Relaxed crystal structures

PbInSe2 (R-3m), relaxed in r2SCAN:
{"group": "R-3m", "cell": {"a": 4.215, "c": 21.154}, "sites": [["In", "3a", 0, 0, 0], ["Pb", "3b", 0, 0, 0.5], ["Se", "6c", 0, 0, 0.255]]}

TlPb3SeS3 (Pm-3m), relaxed in r2SCAN:
{"group": "Pm-3m", "cell": {"a": 5.996}, "sites": [["Tl", "1a", 0, 0, 0], ["Pb", "3c", 0, 0.5, 0.5], ["Se", "1b", 0.5, 0.5, 0.5], ["S", "3d", 0.5, 0, 0]]}

TlPb3Se3S (Pm-3m), relaxed in r2SCAN:
{"group": "Pm-3m", "cell": {"a": 6.094}, "sites": [["Tl", "1a", 0, 0, 0], ["Pb", "3c", 0, 0.5, 0.5], ["S", "1b", 0.5, 0.5, 0.5], ["Se", "3d", 0.5, 0, 0]]}

TlPbSe2 (P4/mmm), relaxed in r2SCAN:
{"group": "P4/mmm", "cell": {"a": 4.313, "c": 6.129}, "sites": [["Tl", "1a", 0, 0, 0], ["Pb", "1d", 0.5, 0.5, 0.5], ["Se", "1c", 0.5, 0.5, 0], ["Se", "1b", 0, 0, 0.5]]}

TlPbSe2 (Cmmm), relaxed in r2SCAN:
{"group": "Cmmm", "cell": {"a": 8.757, "b": 12.282, "c": 4.282}, "sites": [["Tl", "2a", 0, 0, 0], ["Tl", "2b", 0.5, 0, 0], ["Pb", "4f", 0.25, 0.25, 0.5], ["Se", "4h", 0.2281, 0, 0.5], ["Se", "4i", 0, 0.2396, 0]]}

Tl3PbSe4 (Pm-3m), relaxed in r2SCAN:
{"group": "Pm-3m", "cell": {"a": 6.066}, "sites": [["Pb", "1a", 0, 0, 0], ["Tl", "3c", 0, 0.5, 0.5], ["Se", "1b", 0.5, 0.5, 0.5], ["Se", "3d", 0.5, 0, 0]]}

Tl2PbSe3 (I4/mmm), relaxed in r2SCAN:
{"group": "I4/mmm", "cell": {"a": 4.239, "c": 18.826}, "sites": [["Pb", "2a", 0, 0, 0], ["Tl", "4e", 0, 0, 0.3343], ["Se", "2b", 0, 0, 0.5], ["Se", "4e", 0, 0, 0.1654]]}
